Relaxed structures from a DFT study of these cases:
- C on O's site with added F near the interface of amorphous SiO2 on amorphous InGaZnO4 (model 2)
- C on O's site near the interface of amorphous SiO2 on amorphous InGaZnO4 (model 2)

They can include metastable forms and reference structures, such as a clean host or a free molecule. Learned potentials proposed many of the starting structures, and made any amorphous part.

A periodic cell (CGa20In20O149Si35Zn20, charge +2), relaxed in r2SCAN:
245
Lattice="11 0 0 0 11 0 0 0 26.7144" pbc="T T T"
O 7.011 1.496 0.136
In 8.45 5.858 0.089
O 3.519 9.026 0.129
Zn 9.027 1.151 0.191
O 7.245 4.003 0.533
Zn 10.755 3.507 0.55
O 6.72 6.945 0.728
Zn 5.879 0.21 0.894
O 6.762 9.51 0.865
O 9.733 10.515 0.93
Ga 2.542 10.483 1.059
Zn 2.669 7.536 1.202
O 9.722 7.748 1.18
O 4.221 0.06 1.738
Zn 2.401 2.501 1.672
O 3.954 6.204 1.652
O 9.595 2.412 1.817
O 1.433 9.147 1.788
O 1.067 4.049 1.956
O 1.609 0.817 2.121
O 9.108 5.318 2.084
In 8.482 9.177 2.157
Zn 10.732 6.565 2.285
Zn 10.579 0.661 2.374
In 7.895 3.452 2.523
In 5.721 6.631 2.546
O 3.52 3.261 2.984
O 1.49 6.802 2.955
In 2.832 5.187 3.115
O 6.599 1.988 3.256
O 7.472 7.635 3.413
Ga 4.565 10.257 3.393
O 8.965 10.734 3.474
In 0.004 3.518 3.641
O 6.768 5.056 3.63
Ga 1.653 8.582 3.599
O 3.563 8.734 3.659
O 6.359 10.17 3.725
Ga 8.505 5.984 3.799
Zn 4.839 2.349 3.997
Ga 7.408 0.642 4.23
Zn 1.907 0.786 4.177
O 0.17 1.603 4.268
O 10.063 6.804 4.346
O 3.828 0.596 4.438
O 9.155 4.058 4.373
O 4.45 6.22 4.377
O 0.91 9.978 4.605
O 1.553 4.558 5.024
Zn 6.898 8.675 5.05
Zn 10.087 0.069 5.091
Ga 5.754 5.143 5.309
Ga 3.759 7.685 5.402
O 8.575 1.304 5.521
O 1.84 7.787 5.513
O 4.611 3.612 5.606
In 0.365 6.269 5.864
O 5.034 8.997 5.946
Ga 2.792 3.567 6.09
O 6.724 6.714 6.079
O 6.067 0.969 6.176
O 8.259 9.55 6.164
O 2.368 1.763 6.298
In 8.995 3.167 6.337
O 7.071 4.202 6.434
In 4.227 0.059 6.46
Ga 1.066 9.44 6.45
O 9.626 5.292 6.926
O 10.938 10.941 6.891
O 4.105 6.607 6.975
Zn 7.71 0.258 7.105
Zn 6.044 2.667 7.145
Ga 7.847 5.785 7.243
Ga 0.845 1.463 7.332
O 2.655 9.861 7.266
Zn 5.647 7.76 7.428
O 10.766 2.954 7.497
O 10.876 8.356 7.559
Ga 9.066 8.86 7.633
O 2.818 4.014 7.892
O 1.286 6.149 7.871
O 7.987 1.976 8.06
Zn 0.018 4.689 8.318
Ga 3.099 5.846 8.267
O 8.212 7.377 8.328
O 4.348 0.615 8.569
Zn 3.204 2.401 8.912
O 5.454 3.071 8.941
O 8.274 10.024 8.895
O 5.384 8.681 9.03
O 1.517 1.353 9.069
O 7.409 5.136 9.058
In 3.536 9.661 9.131
Ga 0.629 7.556 9.186
Ga 8.645 1.986 9.715
O 10.504 6.124 9.697
O 2.505 7.72 9.664
Ga 5.786 4.655 9.766
O 4.266 5.744 9.768
Ga 8.698 6.259 9.798
Zn 9.66 10.537 10.151
In 5.375 1.343 10.264
Ga 0.23 1.477 10.332
In 6.912 8.929 10.37
C 9.634 3.518 10.533
O 10.98 8.989 10.482
O 10.913 3.404 10.727
O 3.711 2.519 10.832
O 3.272 10.503 10.99
O 7.358 1.899 11.106
Ga 3.699 7.093 11.14
O 9.034 4.431 11.164
O 8.007 7.157 11.223
O 5.889 10.594 11.323
O 5.808 4.572 11.713
O 8.518 9.803 11.667
In 1.445 9.967 11.725
Ga 3.842 3.972 11.848
O 5.375 7.838 11.82
O 0.739 0.997 12.019
O 3.179 5.671 12.256
In 9.637 8.19 12.385
O 2.794 8.294 12.416
Zn 10.51 4.869 12.505
Zn 7.135 3.323 12.589
O 10.952 6.62 12.577
In 7.351 0.289 12.674
In 4.347 9.741 12.702
In 6.713 6.375 12.8
O 3.008 3.396 13.4
Zn 1.482 7.284 13.402
O 0.364 9.131 13.457
O 6.13 2 13.56
In 1.272 2.052 13.701
O 8.111 4.653 13.652
O 10.439 3.447 13.78
O 2.371 10.764 13.787
O 8.858 0.712 13.927
O 8.224 7.484 13.879
O 5.623 10.607 14.116
In 3.388 5.176 14.385
O 5.292 6.261 14.411
Si 1.162 10.05 14.582
Si 9.206 4.015 14.735
Si 5.572 1.108 14.806
O 0.12 0.192 15.066
O 2.129 6.637 15.181
Si 9.487 10.993 15.196
O 4.104 1.543 15.298
O 9.075 9.431 15.268
Si 8.21 8.084 15.397
O 1.679 2.694 15.557
O 8.373 2.955 15.592
O 4.077 8.288 15.626
Si 5.346 7.28 15.714
O 9.868 5.047 15.809
O 6.632 8.221 15.755
O 1.576 9.122 15.826
O 6.534 1.186 16.107
Si 3.143 2.522 16.138
Si 2.58 7.907 16.146
O 3.918 4.057 16.192
O 9.069 0.641 16.606
Si 7.945 1.792 16.625
O 8.823 7.222 16.59
O 5.157 6.272 16.964
Si 9.411 5.835 17.164
Si 4.689 4.811 17.48
O 3.037 2.042 17.647
O 2.609 7.623 17.705
O 5.932 3.931 17.92
O 8.288 5.006 17.965
O 7.916 2.365 18.123
O 10.58 6.207 18.207
O 0.676 0.855 18.408
Si 7.405 3.816 18.601
O 3.63 4.929 18.66
Si 1.932 1.85 18.801
O 1.325 3.271 19.266
Si 2.585 7.994 19.292
O 9.839 9.818 19.256
O 3.005 9.526 19.547
Si 10.806 0.106 19.574
Si 10.854 6.609 19.769
O 1.118 7.606 19.813
O 2.844 1.169 19.951
O 3.632 7.089 20.101
O 7.382 3.88 20.199
Si 3.785 5.493 20.188
O 9.87 1.185 20.359
O 9.66 7.476 20.448
O 0.12 5.222 20.576
Si 9.251 9.037 20.602
O 0.929 10.585 20.632
Si 2.527 10.708 20.56
Si 1.231 4.041 20.691
O 5.255 5.25 20.724
O 7.655 9.098 20.94
O 2.649 4.751 21.049
Si 6.466 4.456 21.409
Si 9.341 0.633 21.8
O 0.956 2.891 21.792
O 9.78 10.024 21.833
O 7.719 0.583 21.892
O 3.149 10.653 22.019
O 5.823 3.235 22.242
Si 7.184 10.053 22.197
O 7.285 5.483 22.309
O 5.591 9.913 22.281
O 10 1.545 22.955
Si 4.378 10.652 23.04
Si 0.432 2.276 23.182
O 8.787 7.43 23.345
O 9.594 5.004 23.403
O 4.919 1.1 23.5
Si 8.241 5.907 23.535
Si 5.308 2.65 23.634
O 7.788 9.758 23.683
O 1.364 1.22 24.011
O 3.941 3.377 24.182
O 0.45 3.482 24.243
O 0.929 6.01 24.256
Si 8.839 8.707 24.339
O 3.845 9.902 24.358
Si 10.762 4.905 24.485
O 6.472 2.906 24.747
O 3.207 7.327 24.789
O 10.286 9.211 24.777
O 7.566 5.687 24.957
Si 3.983 8.644 25.343
Si 2.042 6.361 25.373
O 5.565 8.315 25.411
Si 1.206 1.252 25.632
Si 3.457 3.524 25.712
O 8.148 8.246 25.766
O 2.721 4.947 25.92
O 10.243 4.926 26.045
O 10.791 1.814 26.196
O 2.39 2.337 26.245
O 1.525 10.785 26.232
Si 6.379 2.962 26.364
Si 6.718 8.274 26.505
O 1.291 7.145 26.578
O 4.762 3.191 26.669
In 10.997 9.017 26.691

A periodic cell (CGa20In20O149Si35Zn20, charge +2), relaxed in r2SCAN:
245
Lattice="11 0 0 0 11 0 0 0 26.7144" pbc="T T T"
O 7.02 1.489 0.129
In 8.462 5.851 0.1
O 3.53 8.998 0.121
Zn 9.036 1.137 0.189
O 7.253 3.995 0.544
Zn 10.762 3.493 0.56
O 6.726 6.935 0.731
Zn 5.888 0.202 0.879
O 6.764 9.498 0.861
O 9.743 10.496 0.921
Ga 2.557 10.459 1.046
Zn 2.682 7.506 1.192
O 9.733 7.726 1.182
O 4.236 0.03 1.728
Zn 2.406 2.483 1.672
O 3.964 6.177 1.656
O 9.602 2.392 1.817
O 1.449 9.123 1.777
O 1.071 4.024 1.97
O 1.626 0.792 2.109
O 9.119 5.304 2.095
In 8.487 9.158 2.147
Zn 10.736 6.543 2.298
Zn 10.595 0.642 2.362
In 7.911 3.437 2.53
In 5.731 6.61 2.549
O 1.498 6.777 2.947
O 3.517 3.233 3
In 2.838 5.164 3.12
O 6.615 1.967 3.253
O 7.488 7.616 3.411
Ga 4.586 10.222 3.38
O 8.979 10.719 3.456
O 6.78 5.037 3.634
Ga 1.675 8.549 3.585
In 0.022 3.488 3.668
O 3.583 8.7 3.655
O 6.378 10.149 3.728
Ga 8.517 5.969 3.81
Zn 4.856 2.324 3.988
Ga 7.43 0.62 4.221
Zn 1.933 0.746 4.156
O 0.187 1.559 4.257
O 3.86 0.565 4.421
O 9.171 4.045 4.385
O 4.459 6.191 4.38
O 10.074 6.775 4.383
O 0.941 9.94 4.59
O 1.568 4.536 5.03
Zn 10.084 0.029 5.075
Zn 6.917 8.657 5.054
Ga 5.766 5.122 5.311
Ga 3.774 7.653 5.407
O 8.583 1.294 5.517
O 1.857 7.738 5.522
O 4.628 3.583 5.606
In 0.363 6.235 5.916
O 5.044 8.97 5.943
Ga 2.801 3.511 6.064
O 6.737 6.705 6.067
O 8.282 9.57 6.133
O 6.079 0.962 6.214
O 2.4 1.699 6.262
In 9.011 3.155 6.348
O 7.083 4.199 6.441
Ga 1.095 9.391 6.428
In 4.243 0.041 6.451
O 10.928 10.868 6.864
O 9.645 5.265 7.006
O 4.128 6.564 6.986
Zn 7.735 0.288 7.119
Zn 6.046 2.671 7.154
Ga 7.859 5.784 7.235
O 2.673 9.84 7.25
Ga 0.854 1.391 7.258
O 10.852 2.922 7.349
Zn 5.656 7.748 7.431
O 10.9 8.313 7.544
Ga 9.109 8.901 7.595
O 2.823 3.939 7.872
O 1.304 6.104 7.939
O 8.058 2.022 8.084
Ga 3.119 5.758 8.248
O 8.212 7.435 8.273
Zn 0.092 4.587 8.358
O 4.342 0.631 8.569
Zn 3.143 2.327 8.91
O 8.3 10.065 8.867
O 1.496 1.196 9.007
O 5.513 3.085 8.957
O 5.379 8.706 9.012
O 7.374 5.24 9.066
In 3.522 9.689 9.136
Ga 0.642 7.565 9.198
Ga 8.691 6.361 9.74
O 2.49 7.79 9.704
Ga 8.682 1.962 9.759
Ga 5.785 4.676 9.776
O 4.22 5.715 9.789
O 10.482 6.193 9.758
Ga 0.215 1.569 10.23
Zn 9.662 10.503 10.166
In 5.375 1.374 10.261
O 0.338 3.514 10.28
In 6.899 8.958 10.351
O 9.148 3.727 10.495
O 10.988 9.037 10.475
O 3.7 2.55 10.8
C 10.314 4.01 10.926
O 3.274 10.545 10.998
O 7.371 1.884 11.108
Ga 3.648 7.131 11.143
O 7.996 7.167 11.222
O 5.885 10.613 11.31
O 5.822 4.594 11.72
O 8.501 9.812 11.66
In 1.426 10.058 11.713
Ga 3.798 4.015 11.806
O 5.335 7.867 11.792
O 0.685 1.088 11.933
O 3.16 5.711 12.262
In 9.595 8.219 12.449
O 2.764 8.348 12.446
Zn 7.171 3.324 12.57
Zn 10.418 4.926 12.599
In 7.336 0.301 12.678
In 4.342 9.764 12.686
In 6.652 6.41 12.767
O 10.824 6.671 12.918
O 3.014 3.417 13.371
Zn 1.461 7.351 13.434
O 0.328 9.24 13.418
O 8.291 4.624 13.516
O 6.133 2.027 13.553
In 1.284 2.079 13.674
O 2.301 10.888 13.773
O 8.846 0.723 13.922
O 10.525 3.412 13.897
O 8.114 7.513 13.883
O 5.609 10.631 14.102
In 3.364 5.181 14.387
O 5.283 6.278 14.418
Si 1.125 10.115 14.572
Si 5.558 1.135 14.794
Si 9.254 3.98 14.752
O 0.082 0.216 15.122
Si 9.455 0.008 15.205
O 2.132 6.648 15.197
O 4.089 1.559 15.279
O 9.037 9.443 15.251
Si 8.166 8.099 15.407
O 1.689 2.716 15.546
O 8.297 2.986 15.563
O 4.068 8.317 15.62
Si 5.324 7.298 15.724
O 9.845 5.031 15.844
O 6.605 8.244 15.817
O 1.577 9.144 15.767
O 6.497 1.207 16.111
Si 3.139 2.531 16.139
Si 2.571 7.935 16.137
O 3.917 4.065 16.193
O 9.018 0.662 16.605
Si 7.905 1.822 16.619
O 8.822 7.232 16.571
O 5.116 6.292 16.97
Si 9.397 5.852 17.174
Si 4.669 4.825 17.484
O 3.039 2.042 17.646
O 2.583 7.678 17.701
O 5.92 3.958 17.926
O 8.267 5.051 17.995
O 7.907 2.403 18.113
O 10.571 6.231 18.209
O 0.678 0.862 18.416
Si 7.391 3.846 18.609
O 3.613 4.931 18.667
Si 1.935 1.858 18.803
O 1.326 3.278 19.269
Si 2.579 8.012 19.296
O 9.85 9.823 19.262
Si 10.807 0.118 19.583
O 2.998 9.54 19.566
Si 10.849 6.615 19.774
O 1.12 7.605 19.827
O 2.848 1.183 19.956
O 3.638 7.1 20.084
O 7.368 3.887 20.207
Si 3.774 5.504 20.191
O 9.859 1.191 20.363
O 9.659 7.482 20.457
O 0.105 5.222 20.573
Si 9.253 9.044 20.605
Si 2.527 10.727 20.574
Si 1.223 4.048 20.693
O 5.239 5.253 20.74
O 0.929 10.611 20.652
O 7.657 9.105 20.938
O 2.632 4.774 21.055
Si 6.452 4.455 21.419
Si 9.338 0.637 21.806
O 0.954 2.896 21.794
O 9.779 10.028 21.838
O 7.717 0.585 21.905
O 3.155 10.676 22.03
O 5.816 3.224 22.244
Si 7.186 10.052 22.201
O 7.272 5.474 22.327
O 5.593 9.911 22.282
O 10.002 1.544 22.961
Si 4.385 10.649 23.049
Si 0.437 2.273 23.183
O 8.786 7.418 23.348
O 9.589 4.991 23.412
O 4.936 1.088 23.527
Si 8.238 5.897 23.546
Si 5.314 2.643 23.642
O 7.79 9.748 23.685
O 1.37 1.215 24.009
O 3.945 3.367 24.186
O 0.453 3.473 24.251
O 0.928 5.997 24.252
Si 8.843 8.696 24.34
O 3.849 9.884 24.356
Si 10.762 4.894 24.491
O 6.48 2.913 24.75
O 3.216 7.306 24.777
O 10.293 9.197 24.773
O 7.571 5.682 24.972
Si 3.992 8.621 25.334
Si 2.047 6.346 25.364
O 5.575 8.294 25.402
Si 1.215 1.238 25.631
Si 3.463 3.513 25.715
O 8.156 8.24 25.77
O 2.723 4.934 25.92
O 10.25 4.914 26.054
O 10.803 1.799 26.202
O 2.4 2.323 26.248
O 1.537 10.768 26.223
Si 6.388 2.959 26.367
Si 6.722 8.26 26.502
O 1.3 7.132 26.569
O 4.769 3.183 26.673
In 0.007 8.997 26.686

A periodic cell (CGa20In20O149Si35Zn20, charge +1, net moment 1 μB), relaxed in r2SCAN:
245
Lattice="11 0 0 0 11 0 0 0 26.7144" pbc="T T T"
In 10.969 9.005 0.031
O 6.974 1.469 0.138
In 8.4 5.813 0.105
Zn 9.011 1.138 0.218
O 3.509 9.011 0.157
Zn 10.716 3.501 0.616
O 7.231 3.968 0.563
O 6.685 6.912 0.737
Zn 5.869 0.179 0.926
O 6.763 9.485 0.884
O 9.718 10.51 0.965
Ga 2.528 10.474 1.079
Zn 2.657 7.513 1.23
O 9.704 7.757 1.256
Zn 2.369 2.506 1.696
O 3.941 6.176 1.685
O 4.212 0.029 1.769
O 9.547 2.373 1.806
O 1.417 9.141 1.807
O 1.031 4.029 2.021
O 1.606 0.809 2.134
O 9.077 5.298 2.105
In 8.459 9.189 2.224
Zn 10.696 6.53 2.336
Zn 10.554 0.674 2.418
In 7.896 3.409 2.578
In 5.716 6.585 2.571
O 1.478 6.781 2.934
O 3.493 3.248 3.021
In 2.823 5.183 3.177
O 6.604 1.972 3.367
O 7.455 7.59 3.437
Ga 4.565 10.212 3.419
O 8.95 10.753 3.517
Ga 1.622 8.54 3.615
O 6.762 5.021 3.662
O 3.532 8.703 3.678
O 6.364 10.143 3.721
In 0.073 3.53 3.786
Ga 8.497 5.951 3.837
Zn 4.819 2.337 4.025
Zn 1.933 0.747 4.178
O 0.197 1.57 4.282
Ga 7.377 0.612 4.379
O 9.168 4.018 4.398
O 4.45 6.189 4.403
O 10.065 6.718 4.422
O 3.851 0.559 4.471
O 0.916 9.949 4.624
Zn 10.111 0.02 5.126
O 1.557 4.565 5.118
Zn 6.861 8.628 5.061
Ga 5.747 5.102 5.346
Ga 3.722 7.652 5.414
O 1.8 7.711 5.527
O 8.643 1.258 5.615
O 4.589 3.587 5.652
O 5.027 8.945 5.931
In 0.252 6.267 6.093
O 8.308 9.441 6.062
O 6.169 0.86 6.207
Ga 2.792 3.548 6.16
O 6.691 6.656 6.17
O 2.461 1.722 6.357
In 9.057 3.174 6.376
O 7.057 4.149 6.415
In 4.275 0.009 6.494
Ga 1.089 9.368 6.454
O 4.02 6.586 6.981
O 10.983 10.854 6.958
O 9.594 5.245 7.091
Zn 7.865 0.245 7.212
Zn 6.115 2.591 7.184
O 10.926 2.886 7.317
Ga 7.793 5.681 7.33
O 2.686 9.777 7.268
Ga 0.937 1.35 7.369
Zn 5.579 7.708 7.456
O 10.867 8.214 7.461
Ga 9.033 8.667 7.516
O 8.038 2.128 8.041
O 2.72 4.045 7.984
O 1.199 6.103 8.133
Ga 3.104 5.949 8.4
O 8.195 7.28 8.441
Zn 0.663 4.239 8.46
O 4.365 0.547 8.573
O 8.438 9.996 8.71
O 5.397 2.978 8.943
Zn 3.315 2.396 8.963
O 5.463 8.721 9.011
O 1.567 1.38 9.119
O 7.455 4.932 9.113
Ga 0.761 7.686 9.244
In 3.534 9.615 9.171
O 2.688 7.6 9.645
Ga 8.51 2.588 9.693
O 4.438 5.793 9.716
Zn 10.092 10.292 9.685
Ga 5.775 4.544 9.823
Ga 8.873 6.032 9.826
O 0.794 9.486 9.993
O 9.598 4.119 10.177
In 7.136 8.714 10.224
O 9.687 1.18 10.256
O 10.428 6.953 10.269
In 5.319 1.165 10.385
Ga 0.429 1.99 10.425
C 10.96 3.903 10.491
O 3.765 2.481 10.909
O 3.676 10.585 11.046
O 7.321 2.156 11.079
O 7.971 6.859 11.22
Ga 3.838 7.01 11.183
O 6.403 10.539 11.224
O 8.981 9.452 11.308
O 5.861 4.548 11.721
In 8.276 0.342 11.826
O 5.509 7.809 11.795
In 1.726 10.265 11.786
O 0.817 1.166 11.987
Ga 4.081 3.672 12.215
Zn 0.276 4.821 12.171
O 3.359 5.577 12.261
In 9.723 7.782 12.294
O 2.957 8.388 12.367
In 4.778 9.649 12.611
Zn 7.079 3.22 12.725
In 6.705 6.24 12.818
O 0.084 6.44 13.029
O 0.387 9.191 13.298
O 5.379 2.539 13.364
Zn 1.583 7.497 13.356
O 2.698 3.503 13.462
O 10.574 3.582 13.645
O 8.114 4.569 13.597
O 8.575 0.766 13.749
In 1.151 2.077 13.844
O 8.217 7.34 13.841
O 2.149 10.987 13.868
O 5.45 10.929 14.01
In 3.231 5.282 14.374
O 5.201 6.309 14.397
Si 0.965 10.128 14.538
Si 5.285 1.42 14.578
Si 9.36 4.112 14.601
Si 9.2 0 15.012
O 10.833 0.217 14.98
O 8.973 9.411 15.009
O 2.091 6.783 15.206
O 3.88 1.644 15.342
Si 8.149 8.066 15.289
O 8.768 2.935 15.526
O 6.571 8.268 15.619
O 4.027 8.432 15.59
O 6.407 1.809 15.691
O 1.476 2.737 15.743
O 9.861 5.208 15.709
Si 5.253 7.364 15.657
O 1.454 9.234 15.79
Si 2.524 8.071 16.126
Si 2.98 2.634 16.217
O 3.752 4.181 16.211
O 8.601 0.528 16.405
Si 7.845 1.954 16.401
O 8.751 7.323 16.573
O 5.037 6.406 16.947
Si 9.374 5.92 17.088
Si 4.577 4.938 17.455
O 3.022 2.165 17.741
O 2.582 7.809 17.693
O 7.785 2.452 17.933
O 5.844 4.08 17.861
O 8.255 5.057 17.871
O 10.517 6.278 18.178
O 0.648 0.933 18.467
Si 7.325 3.893 18.492
O 3.567 5.037 18.684
Si 1.901 1.936 18.865
O 1.271 3.347 19.323
Si 2.549 8.091 19.29
O 9.819 9.896 19.284
Si 10.774 0.184 19.625
O 2.952 9.62 19.588
Si 10.807 6.675 19.735
O 1.081 7.664 19.785
O 2.797 1.256 20.034
O 7.29 3.918 20.101
O 3.598 7.186 20.106
Si 3.741 5.587 20.21
O 9.815 1.244 20.41
O 9.623 7.542 20.433
O 0.065 5.305 20.576
Si 9.221 9.098 20.612
Si 2.486 10.784 20.618
Si 1.181 4.136 20.731
O 0.887 10.671 20.701
O 5.201 5.314 20.771
O 7.627 9.153 20.959
O 2.595 4.86 21.079
Si 6.436 4.478 21.368
O 0.91 2.991 21.844
Si 9.312 0.674 21.854
O 9.748 10.064 21.863
O 7.693 0.614 21.98
O 3.127 10.683 22.067
O 5.816 3.259 22.234
Si 7.167 10.072 22.246
O 7.317 5.458 22.269
O 5.574 9.928 22.326
O 9.988 1.582 23.002
Si 4.362 10.677 23.078
Si 0.421 2.318 23.221
O 9.591 4.985 23.435
O 8.774 7.408 23.357
O 4.907 1.129 23.511
Si 8.23 5.881 23.532
Si 5.305 2.679 23.634
O 7.775 9.732 23.72
O 1.356 1.245 24.026
O 3.939 3.405 24.19
O 0.455 3.497 24.312
O 0.904 6.025 24.283
Si 8.827 8.674 24.368
O 3.845 9.928 24.403
Si 10.748 4.914 24.533
O 6.465 2.912 24.757
O 3.19 7.346 24.792
O 10.27 9.179 24.816
O 7.538 5.654 24.946
Si 2.03 6.377 25.387
O 5.555 8.312 25.431
Si 3.974 8.651 25.368
Si 1.198 1.261 25.654
Si 3.447 3.537 25.721
O 8.136 8.193 25.788
O 2.718 4.964 25.927
O 10.222 4.931 26.09
O 10.784 1.814 26.223
O 1.527 10.792 26.243
O 2.381 2.353 26.26
Si 6.362 2.943 26.377
Si 6.706 8.251 26.529
O 1.283 7.152 26.595
O 4.749 3.195 26.677

A periodic cell (CGa20In20O149Si35Zn20), relaxed in r2SCAN:
245
Lattice="11 0 0 0 11 0 0 0 26.7144" pbc="T T T"
In 10.979 9.02 0.035
O 6.972 1.476 0.118
In 8.403 5.824 0.112
O 3.52 9.02 0.142
Zn 9.01 1.144 0.208
Zn 10.706 3.511 0.644
O 7.226 3.979 0.556
O 6.683 6.928 0.727
Zn 5.891 0.198 0.946
O 6.786 9.504 0.879
O 9.729 10.521 0.958
Ga 2.545 10.49 1.069
Zn 2.673 7.525 1.228
O 9.713 7.771 1.252
Zn 2.349 2.534 1.719
O 3.962 6.19 1.676
O 4.229 0.03 1.76
O 9.516 2.367 1.766
O 1.431 9.158 1.789
O 1.623 0.82 2.111
O 1.008 4.036 2.053
O 9.082 5.31 2.089
In 8.477 9.208 2.236
Zn 10.712 6.533 2.322
Zn 10.558 0.707 2.413
In 7.909 3.42 2.582
In 5.73 6.61 2.576
O 1.499 6.802 2.903
O 3.525 3.279 2.985
In 2.849 5.21 3.184
O 6.617 1.978 3.358
O 7.477 7.606 3.43
Ga 4.591 10.223 3.416
O 8.962 10.786 3.512
Ga 1.647 8.557 3.598
O 3.559 8.714 3.646
O 6.776 5.04 3.655
O 6.392 10.159 3.708
Ga 8.512 5.958 3.832
In 0.113 3.569 3.88
Zn 4.835 2.365 4.014
Zn 1.957 0.763 4.16
O 0.21 1.578 4.227
O 3.881 0.579 4.449
Ga 7.382 0.631 4.401
O 9.169 4.039 4.381
O 4.48 6.223 4.397
O 10.089 6.736 4.382
O 0.94 9.979 4.587
Zn 10.114 0.054 5.121
O 1.621 4.621 5.08
Zn 6.894 8.646 5.067
Ga 5.776 5.134 5.351
Ga 3.748 7.684 5.407
O 1.83 7.747 5.487
O 8.651 1.292 5.624
O 4.615 3.624 5.614
O 5.052 8.978 5.907
O 8.345 9.482 6.037
Ga 2.832 3.583 6.138
In 0.254 6.358 6.079
O 6.194 0.899 6.218
O 6.727 6.69 6.161
O 2.507 1.748 6.298
In 9.021 3.214 6.387
O 7.065 4.186 6.429
Ga 1.121 9.431 6.42
In 4.295 0.059 6.489
O 0.024 10.918 6.917
O 10.995 2.958 7.033
O 4.043 6.614 6.972
O 9.608 5.283 7.053
Zn 6.161 2.623 7.231
O 2.724 9.798 7.227
Zn 7.905 0.323 7.258
Ga 0.964 1.425 7.294
Ga 7.8 5.734 7.386
Zn 5.601 7.733 7.439
O 10.9 8.286 7.398
Ga 9.063 8.713 7.498
O 2.709 4.096 7.931
O 8.068 2.184 8.115
O 1.195 6.184 8.089
Zn 0.563 4.331 8.251
Ga 3.082 5.974 8.367
O 8.278 7.325 8.443
O 4.367 0.558 8.574
O 8.474 10.04 8.694
O 5.346 3.004 8.935
O 1.556 1.548 9.046
Zn 3.32 2.497 8.998
O 5.492 8.736 8.993
O 7.327 5.08 9.102
Ga 0.802 7.796 9.209
In 3.554 9.631 9.15
O 2.701 7.649 9.599
O 4.33 5.753 9.746
Zn 10.106 10.324 9.719
Ga 8.568 2.75 9.784
Ga 5.735 4.576 9.815
Ga 9.035 6.006 9.857
O 0.887 9.64 9.902
O 0.167 3.823 10.084
In 7.201 8.711 10.161
O 9.718 1.201 10.294
O 10.451 7.246 10.261
In 5.338 1.157 10.372
Ga 0.419 1.999 10.397
C 9.73 4.216 10.402
O 3.793 2.462 10.947
O 3.671 10.569 11.042
O 7.269 2.126 11.082
O 7.988 6.908 11.19
Ga 3.775 6.985 11.179
O 6.397 10.494 11.208
O 8.998 9.527 11.307
O 5.858 4.54 11.734
In 8.242 0.373 11.834
O 5.448 7.769 11.772
In 1.722 10.27 11.769
O 0.904 1.261 11.96
Ga 4.096 3.661 12.244
Zn 10.145 4.697 12.266
O 3.356 5.547 12.284
In 9.696 7.838 12.282
O 2.863 8.323 12.339
In 4.771 9.606 12.559
Zn 7.085 3.223 12.72
In 6.682 6.277 12.762
O 10.895 6.312 12.966
Zn 1.459 7.31 13.205
O 0.348 9.135 13.261
O 5.455 2.52 13.478
O 2.804 3.442 13.56
O 8.17 4.592 13.59
O 8.48 0.685 13.806
In 1.18 2.091 13.841
O 10.44 3.402 13.784
O 8.139 7.397 13.835
O 2.106 10.946 13.83
O 5.379 10.868 13.992
In 3.231 5.281 14.374
O 5.212 6.3 14.407
Si 0.925 10.078 14.492
Si 5.262 1.338 14.614
Si 9.269 4.028 14.724
O 10.806 0.18 14.933
Si 9.183 10.963 15.048
O 2.019 6.75 15.15
O 8.972 9.371 15.152
O 3.836 1.582 15.342
Si 8.094 8.041 15.318
O 8.433 2.99 15.601
O 3.973 8.391 15.572
Si 5.223 7.356 15.662
O 6.526 8.284 15.675
O 1.458 2.714 15.762
O 9.868 5.089 15.808
O 1.403 9.206 15.763
O 6.308 1.539 15.851
Si 2.46 8.029 16.072
Si 2.975 2.615 16.202
O 3.757 4.156 16.213
O 8.684 0.554 16.459
Si 7.738 1.855 16.497
O 8.649 7.194 16.564
O 5.002 6.398 16.956
Si 9.353 5.861 17.14
Si 4.58 4.915 17.447
O 2.509 7.769 17.65
O 3.025 2.168 17.738
O 5.873 4.081 17.831
O 7.71 2.353 18.034
O 8.312 4.964 17.985
O 10.499 6.315 18.189
O 0.643 0.946 18.461
Si 7.308 3.832 18.537
O 3.595 4.987 18.7
Si 1.902 1.944 18.855
Si 2.529 8.085 19.237
O 1.275 3.354 19.322
O 9.808 9.906 19.283
O 2.934 9.618 19.526
Si 10.773 0.191 19.615
Si 10.801 6.687 19.746
O 1.081 7.666 19.798
O 2.791 1.252 20.024
O 3.601 7.192 20.039
O 7.231 3.88 20.141
Si 3.742 5.598 20.2
O 9.824 1.255 20.41
O 9.625 7.556 20.454
O 0.053 5.307 20.573
Si 9.224 9.113 20.619
Si 2.486 10.769 20.581
Si 1.181 4.147 20.728
O 0.887 10.659 20.68
O 5.191 5.358 20.807
O 7.631 9.171 20.965
O 2.584 4.893 21.073
Si 6.404 4.486 21.396
O 0.921 3 21.84
Si 9.321 0.691 21.855
O 9.755 10.081 21.865
O 7.702 0.632 21.984
O 3.138 10.647 22.024
O 5.761 3.273 22.247
O 7.318 5.447 22.283
O 5.587 9.944 22.332
Si 7.178 10.09 22.255
O 9.998 1.6 22.999
Si 4.351 10.672 23.063
Si 0.433 2.332 23.222
O 8.763 7.418 23.35
O 9.604 5.003 23.438
O 4.866 1.134 23.503
Si 8.235 5.886 23.538
Si 5.269 2.681 23.646
O 7.793 9.751 23.723
O 1.366 1.257 24.022
O 3.91 3.412 24.202
O 0.468 3.514 24.306
O 0.916 6.035 24.282
Si 8.837 8.679 24.368
O 3.827 9.913 24.376
Si 10.758 4.926 24.54
O 6.442 2.915 24.751
O 3.216 7.335 24.792
O 10.285 9.172 24.809
O 7.546 5.659 24.951
Si 2.041 6.386 25.391
O 5.573 8.344 25.419
Si 3.985 8.653 25.36
Si 1.2 1.271 25.654
Si 3.437 3.544 25.739
O 8.145 8.199 25.783
O 2.712 4.973 25.944
O 10.231 4.939 26.092
O 10.784 1.826 26.208
O 1.537 10.8 26.229
O 2.374 2.363 26.265
Si 6.358 2.952 26.376
Si 6.718 8.27 26.529
O 1.294 7.172 26.587
O 4.746 3.203 26.679
